Relaxed structures: amorphous SiO2/HfO2 with an oxide layer of 75% Pr and 25% Ta

Each slab has the added oxide between SiO2 below and HfO2 above. Learned potentials melted, quenched and relaxed it. DFT then relaxed only its middle, for up to 12 steps.

A slab (Hf24O110Pr6Si24Ta2), relaxed in r2SCAN:
166
Lattice="10.5 0 0 0 10.5 0 0 0 30" pbc="T T F"
O 3.533 9.895 5.432
O 1.272 0.677 5.521
O 3.287 2.171 5.488
O 3.229 7.18 5.782
O 9.991 2.781 5.875
Si 2.821 0.724 6.035
O 2.45 4.68 5.999
O 9.232 0.253 6.224
O 5.011 3.895 6.176
Si 0.002 1.269 6.282
O 7.404 2.807 6.331
Si 3.462 3.5 6.395
Si 3.416 8.642 6.463
Si 2.376 6.126 6.693
Si 8.826 3.444 6.803
O 8.62 5.064 6.902
O 0.836 6.633 6.855
Si 6.089 3.212 7.179
O 1.993 8.897 7.258
O 7.237 9.408 7.35
O 4.726 8.61 7.396
Si 8.752 9.887 7.524
O 3.221 0.674 7.641
O 6.768 6.92 7.595
O 9.786 8.64 7.696
O 0.48 1.343 7.842
Si 0.744 7.982 7.785
O 5.498 1.942 8.001
O 3.233 3.182 7.994
Si 7.53 5.58 8.018
Si 6.188 8.374 8.013
O 6.457 4.384 8.23
O 3.021 6.167 8.208
O 9.069 2.975 8.345
Si 3.953 1.817 8.543
O 8.807 0.345 8.843
Si 9.789 1.639 8.902
O 1.208 7.567 9.327
O 8.22 5.85 9.456
O 6.199 8.629 9.607
Si 2.562 6.668 9.706
O 3.706 1.814 10.124
O 3.998 9.866 10.19
O 3.925 7.367 10.259
O 10.261 1.89 10.376
Si 4.877 8.588 10.652
O 2.254 5.633 10.917
O 1.676 0.246 11.001
Si 3.261 0.524 11.007
Si 8.062 5.471 11.019
O 9.099 4.286 11.511
O 6.768 4.557 11.517
Pr 7.526 10.133 11.48
Si 0.385 1.039 11.595
O 7.505 1.882 11.709
O 8.108 6.922 11.782
O 5.609 8.862 12.016
Si 7.81 3.392 12.129
O 9.846 10.405 12.082
O 3.753 0.645 12.523
Si 2.394 5.838 12.567
O 0.838 2.117 12.673
O 3.957 6.069 13.033
O 1.559 7.117 12.999
O 1.842 4.485 13.291
Si 7.818 7.271 13.379
O 7.891 8.919 13.505
Pr 0.134 8.701 13.571
O 7.994 3.474 13.753
O 6.448 6.592 13.839
Si 1.404 3.055 13.881
Si 3.193 0.678 14.046
O 9.126 6.776 14.181
O 2.848 2.285 14.319
Si 4.911 6.407 14.303
O 1.828 10.337 14.335
O 4.397 0.226 15.037
O 0.422 2.954 15.124
O 4.452 7.661 15.279
O 4.784 5.206 15.422
Ta 7.899 3.066 15.581
O 6.242 2.394 15.658
O 9.821 9.184 15.692
Pr 7.443 9.907 15.849
O 8.703 1.401 15.941
Pr 0.411 0.732 16.194
Pr 4.077 2.98 16.448
Pr 9.405 6.675 16.49
O 7.983 4.68 16.577
O 7.468 7.821 16.73
Hf 3.822 9.683 16.716
O 2.672 0.928 16.944
O 2.657 4.839 16.938
Hf 3.923 6.417 16.91
O 2.607 8.104 16.963
O 5.618 9.447 17.552
O 5.577 3.454 18.218
O 5.552 6.451 18.214
O 0.491 6.508 18.387
O 8.221 9.673 18.425
O 0.634 9.997 18.441
O 0.676 2.781 18.476
O 8.377 3.029 18.567
O 3.152 2.863 18.726
Hf 7.172 4.564 18.736
O 8.238 6.468 18.673
Ta 7.113 8.157 18.65
O 3.026 6.438 18.825
O 3.233 9.863 18.759
Hf 1.861 4.556 18.873
Hf 1.918 1.163 19.043
Hf 1.799 8.198 18.996
O 5.617 1.185 19.972
O 5.682 8.266 20.022
Hf 9.655 2.835 20.062
Hf 4.687 2.963 20.069
Hf 9.726 6.401 20.142
Hf 9.578 10.005 20.073
O 0.365 4.674 20.231
Hf 4.54 6.404 20.163
Hf 4.628 10.049 20.215
O 5.757 4.763 20.341
O 0.303 8.204 20.337
O 0.406 1.117 20.369
O 3.169 4.662 20.533
O 8.376 4.687 20.55
O 8.263 8.183 20.479
O 3.159 1.134 20.63
O 8.452 1.128 20.616
O 3.121 8.152 20.613
O 4.287 2.922 22.226
O 9.539 2.916 22.242
O 4.288 6.423 22.222
O 9.539 6.419 22.242
O 4.286 9.925 22.225
O 9.537 9.915 22.239
O 1.761 2.922 22.424
O 7.013 2.925 22.43
O 1.758 6.421 22.419
O 7.015 6.426 22.431
O 1.759 9.919 22.42
O 7.011 9.928 22.432
Hf 2.878 1.171 22.706
Hf 8.129 1.175 22.726
Hf 2.877 4.674 22.706
Hf 8.13 4.674 22.726
Hf 2.877 8.171 22.704
Hf 8.129 8.177 22.725
Hf 0.298 2.918 23.821
Hf 5.539 2.925 23.813
Hf 0.297 6.419 23.821
Hf 5.539 6.426 23.811
Hf 0.297 9.917 23.819
Hf 5.538 9.927 23.814
O 1.449 1.168 24.238
O 4.248 1.178 24.182
O 6.689 1.178 24.248
O 9.507 1.168 24.195
O 1.445 4.673 24.238
O 4.247 4.679 24.18
O 6.687 4.676 24.243
O 9.502 4.667 24.199
O 1.446 8.166 24.238
O 4.247 8.176 24.178
O 6.687 8.178 24.244
O 9.502 8.175 24.198

A slab (Hf24O110Pr6Si24Ta2), relaxed in r2SCAN:
166
Lattice="10.5 0 0 0 10.5 0 0 0 30" pbc="T T F"
O 6.418 1.572 5.497
O 6.151 4.342 5.523
O 4.098 6.416 5.498
O 1.29 6.825 5.542
O 9.166 7.465 5.642
O 8.534 3.008 5.67
O 7.341 9.453 5.804
O 0.769 2.7 6.069
Si 6.956 3.012 6.066
O 10.021 4.987 6.132
Si 5.498 5.743 6.13
O 6.619 6.899 6.074
O 4.811 10.078 6.062
Si 2.75 7.057 6.237
Si 6.309 0.128 6.256
Si 10.364 6.546 6.272
Si 7.791 7.989 6.357
O 2.642 0.963 6.527
Si 9.867 3.431 6.477
O 2.774 8.665 6.468
Si 3.431 10.082 6.891
Si 2.055 2.389 7.025
O 3.116 3.634 7.045
O 5.06 5.32 7.637
O 2.64 6.227 7.631
O 6.863 2.955 7.699
O 6.517 0.387 7.841
O 10.346 6.828 7.883
Si 3.524 4.917 7.99
O 8.091 8.083 7.964
O 9.66 3.035 8.052
O 3.594 10.123 8.497
O 1.585 2.335 8.583
Si 6.589 1.735 8.727
Si 9.029 7.041 8.804
O 8.13 5.674 8.977
Si 0.204 2.845 9.254
O 3.323 4.55 9.521
O 5.307 2.206 9.614
O 7.641 1.249 9.921
O 9.895 7.502 10.117
Si 3.512 9.908 10.106
O 0.107 4.2 10.167
O 5.722 5.41 10.232
O 10.306 1.687 10.304
Si 7.272 5.696 10.367
O 3.667 8.393 10.634
O 2.16 0.006 10.824
O 4.649 0.249 10.84
Si 4.295 4.857 10.78
O 7.437 7.243 10.82
Si 4.832 1.929 11.25
O 8.103 4.635 11.295
Si 7.419 0.702 11.432
Si 9.712 4.532 11.494
O 4.592 3.534 11.588
O 3.512 5.979 11.594
Si 10.448 7.392 11.636
O 7.113 9.62 11.706
Si 10.069 1.732 11.876
Si 3.128 7.498 11.903
O 1.498 7.728 11.878
O 6.208 1.53 12.149
Si 7.741 8.157 12.121
O 10.285 5.856 12.175
O 8.749 0.993 12.297
Si 2.25 0.562 12.366
O 3.516 1.598 12.43
O 9.358 8.314 12.436
O 9.937 3.248 12.5
O 0.765 1.146 12.686
O 7.042 7.388 13.336
O 3.826 7.827 13.312
O 2.542 10.038 13.55
Pr 5.078 10.143 13.601
O 3.827 4.719 13.976
O 7.193 9.637 14.478
O 2.008 2.209 14.929
Ta 3.631 3.142 14.932
O 4.921 1.783 15.125
Pr 10.222 2.62 15.107
O 9.035 6.64 15.167
Ta 7.592 7.979 15.171
Pr 4.032 6.603 15.335
O 4.404 9.716 15.738
Pr 2.004 10.025 15.786
O 6.174 7.223 16.122
O 10.29 0.658 16.195
O 0.639 4.364 16.182
O 3.686 4.11 16.514
O 7.15 0.799 16.597
O 8.464 3.902 16.612
O 2.268 7.747 16.585
Hf 9.645 5.543 16.682
O 8.431 8.723 16.777
Hf 5.213 0.621 16.962
Hf 8.745 0.214 17.446
O 3.08 0.811 17.484
Pr 2.112 4.137 18.227
O 5.798 2.391 18.344
O 0.493 6.017 18.344
Hf 7.45 3.798 18.421
O 8.524 5.784 18.351
O 5.521 9.641 18.376
Hf 1.866 7.596 18.544
Pr 7.076 7.694 18.532
O 0.594 9.39 18.488
O 6.018 5.378 18.566
O 8.721 1.969 18.659
O 0.975 2.176 18.769
O 3.255 6.244 18.945
Hf 1.967 0.424 19.107
O 8.398 9.79 19.218
O 2.943 9.033 19.469
O 3.641 3.818 19.922
Hf 10.023 2.444 20.149
O 8.677 4.028 20.08
Hf 4.781 5.536 20.084
Hf 9.788 5.79 20.113
Hf 4.962 2.303 20.186
Hf 9.891 9.094 20.236
Hf 4.741 9.522 20.204
O 3.496 0.84 20.282
O 8.678 7.45 20.355
O 0.75 7.475 20.545
O 5.57 7.581 20.488
O 0.652 4.137 20.594
O 0.435 0.489 20.659
O 6.003 0.555 20.731
O 6.073 3.952 20.713
O 4.753 2.284 22.308
O 10.003 2.284 22.311
O 4.753 5.786 22.308
O 10.003 5.785 22.311
O 4.754 9.284 22.308
O 10.004 9.282 22.31
O 2.031 2.281 22.511
O 7.282 2.283 22.506
O 2.031 5.781 22.509
O 7.282 5.782 22.505
O 2.032 9.281 22.508
O 7.282 9.283 22.505
Hf 0.921 0.529 22.795
Hf 6.171 0.534 22.793
Hf 0.919 4.03 22.797
Hf 6.17 4.034 22.791
Hf 0.919 7.53 22.796
Hf 6.169 7.533 22.791
Hf 3.507 2.28 23.895
Hf 8.756 2.282 23.896
Hf 3.507 5.78 23.896
Hf 8.756 5.782 23.896
Hf 3.508 9.279 23.895
Hf 8.755 9.282 23.895
O 2.362 0.529 24.321
O 4.804 0.532 24.265
O 7.611 0.533 24.318
O 10.053 0.531 24.268
O 2.361 4.031 24.323
O 4.802 4.032 24.264
O 7.611 4.034 24.319
O 10.052 4.034 24.269
O 2.363 7.53 24.32
O 4.803 7.533 24.267
O 7.611 7.533 24.317
O 10.052 7.533 24.27

A slab (Hf24O110Pr6Si24Ta2), relaxed in r2SCAN:
166
Lattice="10.5 0 0 0 10.5 0 0 0 30" pbc="T T F"
O 2.559 4.74 5.444
O 5.259 4.156 5.514
O 4.433 6.752 5.458
O 10.474 4.151 5.781
Si 4.066 5.213 5.892
O 2.59 8.597 5.891
O 5.955 1.586 5.999
O 5.133 9.379 5.954
O 7.864 3.404 6.192
O 10.284 9.016 6.169
Si 4.122 8.143 6.297
Si 6.244 3.152 6.378
Si 1.242 4.993 6.396
O 0.971 6.608 6.427
O 7.634 10.082 6.455
Si 6.064 0.06 6.612
Si 1.165 8.214 6.599
Si 9.262 3.897 6.856
Si 8.955 9.348 7.095
O 3.843 5.244 7.491
O 9.126 5.378 7.498
O 8.441 7.936 7.668
O 5.896 3.523 7.924
O 1.379 4.453 7.948
O 4.256 7.725 7.896
O 5.434 0.229 8.112
O 9.848 2.943 8.071
O 1.408 8.662 8.132
O 6.817 6.023 8.272
Si 8.358 6.497 8.348
O 9.446 10.3 8.309
Si 3.867 6.323 8.685
Si 0.545 3.571 9.045
Si 6.134 4.733 8.986
O 7.503 1.499 9.246
O 2.434 6.608 9.404
Si 6.227 0.468 9.494
Si 1.859 8.129 9.547
Si 8.577 0.283 9.601
O 4.856 5.517 9.682
O 1.518 2.576 9.852
O 8.921 6.56 9.87
O 7.289 9.76 9.919
O 6.951 4.107 10.235
O 10.317 4.399 10.221
O 0.486 8.375 10.377
O 3.064 8.857 10.376
O 5.133 0.868 10.586
O 9.474 0.625 10.902
Si 9.622 5.62 10.992
Si 1.823 2.672 11.464
O 2.746 1.334 11.764
Si 7.348 3.971 11.805
O 0.293 6.367 11.874
Si 0.375 8.016 11.94
Si 4.284 0.824 11.95
O 8.519 5.096 12.05
Si 3.227 8.616 11.979
O 8.156 2.566 12.125
O 2.4 3.981 12.124
Si 9.447 1.574 12.239
O 0.415 2.328 12.276
O 3.789 7.194 12.451
O 4.131 9.822 12.538
O 1.707 8.704 12.597
O 6.151 4.061 12.849
O 9.637 8.535 12.791
O 5.018 1.679 13.072
O 9.414 0.961 13.718
Ta 4.581 3.344 14.009
O 3.991 5.196 14.149
Si 4.03 6.825 14.052
Pr 1.521 4.944 14.243
Pr 1.434 0.759 14.41
Si 9.669 8.16 14.41
O 2.837 2.775 14.541
O 9.95 6.554 14.543
O 5.312 7.552 14.562
O 2.568 7.081 14.811
Pr 7.739 2.164 15.148
O 8.367 8.765 15.105
O 0.436 9.038 15.07
O 5.586 3.026 15.448
O 2.815 9.907 15.646
Pr 6.163 8.798 16.221
O 0.613 4.128 16.261
O 0.431 1.341 16.351
Ta 2.141 8.36 16.4
O 7.4 0.532 16.554
Pr 9.169 5.622 16.568
Pr 9.533 10.008 16.862
O 0.495 7.274 16.991
O 8.245 3.277 17.077
O 7.555 7.234 17.119
O 3.832 7.779 17.052
Hf 0.972 2.761 17.768
O 1.689 9.106 18.204
O 2.68 3.719 18.353
O 2.25 1.24 18.645
Hf 7.39 2.086 18.607
O 5.861 8.681 18.648
O 5.635 0.893 18.679
O 9.182 1.016 18.704
O 5.675 3.387 18.656
O 9.234 8.733 18.784
O 9.286 6.132 18.85
O 5.786 6.157 18.892
O 2.296 6.448 18.908
Hf 4.158 7.387 19.031
Hf 4.029 2.244 19.102
Hf 7.507 7.437 19.14
Hf 0.487 7.477 19.079
O 0.322 3.726 19.461
O 7.737 3.579 20.015
Hf 2.314 4.85 20.143
Hf 2.092 10.262 20.129
Hf 5.812 4.683 20.227
O 3.833 8.975 20.181
Hf 5.742 10.069 20.225
Hf 9.303 4.76 20.331
Hf 9.244 10.205 20.291
O 0.569 8.896 20.496
O 7.425 0.944 20.628
O 3.972 3.617 20.566
O 7.473 8.924 20.556
O 3.962 0.924 20.697
O 0.539 6.037 20.727
O 4.015 6.091 20.7
O 7.536 6.051 20.74
O 0.471 0.89 20.763
O 2.243 4.969 22.367
O 5.744 4.969 22.368
O 9.245 4.969 22.366
O 2.244 10.218 22.369
O 5.742 10.218 22.369
O 9.246 10.218 22.369
O 2.244 2.244 22.561
O 5.744 2.244 22.563
O 9.241 2.244 22.561
O 2.243 7.495 22.559
O 5.744 7.495 22.562
O 9.243 7.495 22.561
Hf 0.492 6.379 22.849
Hf 3.993 6.38 22.85
Hf 0.492 1.129 22.851
Hf 3.993 1.129 22.852
Hf 7.492 1.129 22.852
Hf 7.493 6.38 22.85
Hf 2.244 3.715 23.95
Hf 5.744 3.716 23.951
Hf 9.243 3.716 23.951
Hf 2.244 8.965 23.951
Hf 5.744 8.966 23.952
Hf 9.245 8.965 23.952
O 0.492 5.01 24.324
O 3.992 5.009 24.324
O 7.495 5.009 24.324
O 0.494 10.26 24.326
O 3.993 10.259 24.327
O 7.493 10.258 24.326
O 0.493 2.568 24.374
O 3.993 2.568 24.377
O 7.493 2.567 24.379
O 0.494 7.817 24.375
O 3.992 7.817 24.376
O 7.494 7.817 24.378

A slab (Hf24O110Pr6Si24Ta2), relaxed in r2SCAN:
166
Lattice="10.5 0 0 0 10.5 0 0 0 30" pbc="T T F"
O 8.712 0.802 5.474
O 3.571 0.845 5.641
O 0.924 1.578 5.589
O 3.072 6.178 5.63
O 9.361 3.34 5.716
O 2.744 3.464 5.73
O 8.337 8.736 5.916
O 6.132 10.405 5.872
O 0.664 5.128 6.037
Si 9.87 1.815 6.054
O 8.807 6.131 6.126
O 4.128 8.732 6.1
Si 2.43 1.911 6.158
Si 7.721 10.218 6.218
Si 2.249 4.91 6.278
Si 4.583 10.281 6.399
Si 9.651 4.77 6.46
Si 3.612 7.319 6.686
Si 8.448 7.494 6.956
O 4.711 6.505 7.565
O 7.008 7.413 7.65
O 9.931 1.533 7.658
O 2.352 7.602 7.696
O 2.51 1.845 7.785
O 7.852 10.403 7.83
O 2.392 4.998 7.903
O 4.439 0.126 8.002
O 9.295 4.494 8.033
O 9.434 7.773 8.234
O 7.606 2.42 8.326
O 6.715 4.896 8.414
Si 6.062 6.389 8.425
Si 8.604 1.15 8.511
Si 2.115 6.365 8.735
Si 3.667 1.329 8.804
Si 7.96 3.932 8.785
O 4.771 2.489 9.18
O 0.678 6.469 9.465
Si 9.901 7.42 9.696
O 9.149 0.753 9.981
O 3.063 6.518 10.047
O 5.809 6.801 9.956
O 3.312 0.625 10.22
O 8.264 3.888 10.356
O 10.12 8.813 10.439
O 8.8 6.601 10.54
Si 4.506 3.122 10.711
O 2.967 3.553 10.955
O 0.364 3.72 10.983
O 5.447 4.395 11.043
Si 9.665 10.207 11.136
Si 5.582 5.985 11.326
Si 9.342 3.671 11.541
Si 4.229 0.413 11.59
Si 2.81 6.749 11.638
O 5.401 9.862 11.711
O 0.65 0.071 11.816
O 4.9 1.945 11.803
Si 1.696 3.939 11.92
Si 8.525 6.35 12.123
O 2.117 8.164 12.059
O 6.882 6.309 12.239
O 4.349 6.61 12.18
O 1.86 5.572 12.254
O 8.597 10.166 12.315
O 8.911 2.406 12.402
O 9.18 4.951 12.56
O 3.08 0.102 12.696
Si 1.766 9.658 12.671
O 9.019 7.513 13.078
Pr 6.902 8.843 13.17
O 1.502 3.106 13.252
Pr 6.934 2.262 13.796
Pr 0.051 1.471 13.932
O 1.173 9.583 14.162
O 5.786 4.203 14.448
Pr 0.241 6.982 14.735
O 7.022 10.431 14.836
O 6.545 7.157 14.974
O 8.686 2.228 15.092
O 3.647 6.475 15.098
Ta 5.293 5.662 15.479
O 4.534 10.266 15.479
O 8.916 5.895 15.595
Si 5.997 10.186 16.112
O 0.717 1.648 16.199
O 9.297 8.444 16.166
O 1.261 5.21 16.325
Ta 7.922 7.14 16.467
O 1.312 8.001 16.511
Pr 2.553 10.08 16.544
O 4.294 4.921 16.973
O 6.454 8.892 17.044
O 6.278 1.017 17.054
O 6.524 5.836 17.135
Hf 2.774 6.502 17.065
Pr 8.721 1.281 17.159
Hf 0.909 3.409 17.161
O 3.829 8.224 17.221
Hf 0.047 8.31 18.131
O 2.418 2.989 18.166
O 9.767 3.124 18.301
O 8.861 6.968 18.285
O 9.281 9.942 18.452
O 4.055 10.42 18.546
Hf 5.468 5.03 18.839
O 3.941 6.455 18.819
Hf 5.078 8.415 18.82
O 1.463 9.635 18.782
O 4.925 3.097 18.944
O 1.365 6.916 18.869
Hf 5.597 1.228 19.029
O 7.551 1.704 19.292
O 7.314 4.565 19.627
O 6.34 6.983 19.607
O 6.432 9.864 19.708
Hf 2.996 3.069 20.123
Hf 8.799 3.194 20.106
Hf 8.215 6.475 20.159
Hf 8.368 10.205 20.201
Hf 2.745 10.341 20.192
O 1.75 4.608 20.303
Hf 2.634 6.306 20.337
O 1.804 1.508 20.387
O 3.857 8.448 20.546
O 9.245 8.336 20.613
O 4.351 1.296 20.708
O 4.294 4.901 20.691
O 9.528 4.988 20.723
O 9.474 1.342 20.768
O 3.011 3.118 22.335
O 8.266 3.136 22.335
O 3.017 6.607 22.341
O 8.269 6.635 22.334
O 3.01 10.13 22.344
O 8.263 10.124 22.343
O 0.288 3.129 22.537
O 5.54 3.127 22.523
O 0.296 6.63 22.534
O 5.542 6.623 22.524
O 0.289 10.126 22.549
O 5.535 10.128 22.539
Hf 4.419 1.378 22.825
Hf 9.677 1.379 22.827
Hf 4.42 4.873 22.819
Hf 9.676 4.881 22.82
Hf 4.428 8.373 22.823
Hf 9.676 8.376 22.832
Hf 1.76 3.125 23.924
Hf 7.005 3.131 23.915
Hf 1.759 6.621 23.926
Hf 7.01 6.626 23.915
Hf 1.761 10.125 23.933
Hf 7.008 10.128 23.923
O 3.05 1.378 24.301
O 5.857 1.384 24.348
O 8.296 1.385 24.289
O 3.05 4.864 24.295
O 5.855 4.878 24.345
O 8.297 4.886 24.286
O 3.052 8.368 24.289
O 5.861 8.374 24.347
O 8.3 8.377 24.299
O 0.609 1.379 24.358
O 0.607 4.879 24.353
O 0.611 8.371 24.363

A slab (Hf24O110Pr6Si24Ta2), relaxed in r2SCAN:
166
Lattice="10.5 0 0 0 10.5 0 0 0 30" pbc="T T F"
O 4.519 5.859 5.413
O 4.384 8.617 5.515
O 6.736 7.377 5.552
O 4.951 3.143 5.748
O 5.227 0.574 5.95
O 8.844 5.83 5.89
Si 5.155 7.275 5.936
O 8.979 3.137 6.089
O 2.621 10.382 6.202
O 0.638 4.596 6.347
Si 4.517 4.554 6.404
Si 4.161 9.939 6.421
Si 8.043 7.101 6.487
O 9.036 8.365 6.549
O 8.569 0.456 6.596
Si 9.541 4.578 6.606
O 1.422 2.11 6.657
Si 5.426 1.963 6.765
Si 8.461 1.982 7.111
O 3.075 4.313 7.098
Si 1.598 0.597 7.238
Si 1.624 3.633 7.211
O 6.899 2.22 7.33
Si 9.264 9.726 7.385
O 0.322 10.137 7.43
O 5.689 4.797 7.511
O 5.017 7.252 7.562
O 7.51 6.721 7.984
O 4.508 1.939 8.119
O 4.37 9.854 8.061
O 9.303 4.631 8.239
Si 6.006 6.187 8.283
O 9.339 2.092 8.492
O 2.257 0.732 8.716
O 1.1 3.578 8.764
Si 3.866 0.668 8.902
O 8.564 9.489 8.853
Si 10.008 3.449 9.124
O 5.614 5.923 9.797
Si 9.194 8.46 10.042
O 0.274 8.621 10.034
O 8.894 6.822 10.155
O 4.336 0.901 10.438
O 9.659 4.117 10.587
Si 8.901 5.53 11.139
O 9.916 1.381 11.278
O 7.042 1.56 11.282
O 8.482 9.087 11.347
Pr 1.518 9.946 11.302
Si 5.862 5.842 11.38
O 3.388 8.668 11.463
Si 5.559 0.925 11.616
O 7.341 5.188 11.59
O 5.794 9.86 11.843
O 5.731 7.322 11.944
Si 8.502 1.599 12.068
O 4.808 4.907 12.18
Si 4.811 8.631 12.199
O 9.592 5.811 12.548
O 2.152 4.628 12.669
O 4.931 1.646 12.905
Pr 0.665 2.774 12.854
Si 8.85 9.301 12.89
O 8.748 2.897 13.009
O 10.465 9.019 13.119
O 8.481 0.387 13.234
O 1.634 0.68 13.299
Si 3.625 4.79 13.295
O 7.871 8.484 13.836
O 4.568 8.693 13.805
Pr 0.808 6.467 13.853
O 3.451 6.229 14.124
O 3.984 3.576 14.304
Si 5.028 2.284 14.443
Pr 8.07 4.719 14.492
O 0.109 4.264 14.59
O 6.53 2.839 14.713
Si 3.632 7.763 14.714
O 2.113 8.37 14.689
Hf 0.933 10.193 14.907
O 0.193 1.74 15.276
O 9.526 6.708 15.341
O 6.733 6.765 15.263
O 4.653 1.21 15.579
O 9.607 9.579 15.63
Pr 8.092 1.167 15.697
Ta 8.314 8.073 15.712
Si 10.488 3.27 15.889
O 8.905 3.319 16.243
O 4.336 7.732 16.154
O 7.04 9.771 16.579
O 1.798 10.191 16.709
Ta 5.822 6.406 16.909
O 0.99 3.862 16.973
O 4.541 5.034 17.066
O 7.186 5.095 17.183
Pr 4.508 9.967 17.171
O 7.993 7.67 17.53
O 8.861 0.834 18.074
O 5.64 7.579 18.381
O 2.455 7.92 18.379
O 6.191 2.703 18.507
Hf 1.305 9.508 18.517
O 2.727 2.692 18.574
Hf 7.864 9.625 18.555
Hf 4.428 3.856 18.693
O 9.871 8.786 18.769
O 9.636 3.395 18.907
Hf 1.111 4.093 18.93
Hf 7.745 4.16 18.851
O 5.96 10.396 18.982
O 3.124 10.413 19.153
O 2.97 5.058 19.521
O 0.563 5.933 19.47
O 5.797 5.001 19.675
O 0.733 0.519 19.817
O 8.188 5.817 19.854
Hf 9.539 1.604 19.964
Hf 2.586 6.951 20.056
Hf 9.668 7.24 20.061
Hf 2.563 1.486 20.162
Hf 6.296 1.461 20.162
Hf 6.228 6.882 20.17
O 8.029 0.337 20.379
O 7.794 8.219 20.493
O 4.439 2.485 20.556
O 0.977 2.897 20.622
O 7.801 2.877 20.604
O 4.393 7.733 20.654
O 0.998 8.175 20.659
O 2.659 1.633 22.277
O 6.151 1.631 22.278
O 9.646 1.63 22.279
O 2.655 6.889 22.252
O 6.148 6.884 22.256
O 9.647 6.886 22.253
O 2.655 4.159 22.462
O 6.151 4.157 22.473
O 9.651 4.156 22.468
O 2.657 9.416 22.45
O 6.16 9.414 22.453
O 9.655 9.414 22.451
Hf 0.906 8.299 22.731
Hf 4.407 8.297 22.732
Hf 7.905 8.296 22.735
Hf 0.903 3.045 22.76
Hf 4.402 3.041 22.764
Hf 7.9 3.043 22.766
Hf 2.654 5.637 23.841
Hf 6.151 5.637 23.848
Hf 9.652 5.637 23.843
Hf 2.658 0.375 23.855
Hf 6.158 0.375 23.857
Hf 9.656 0.375 23.856
O 0.905 1.67 24.23
O 4.404 1.669 24.239
O 7.9 1.671 24.24
O 0.902 6.929 24.202
O 4.4 6.929 24.21
O 7.9 6.929 24.211
O 0.905 4.489 24.277
O 4.399 4.487 24.285
O 7.903 4.49 24.283
O 0.907 9.727 24.269
O 4.409 9.725 24.269
O 7.909 9.726 24.274
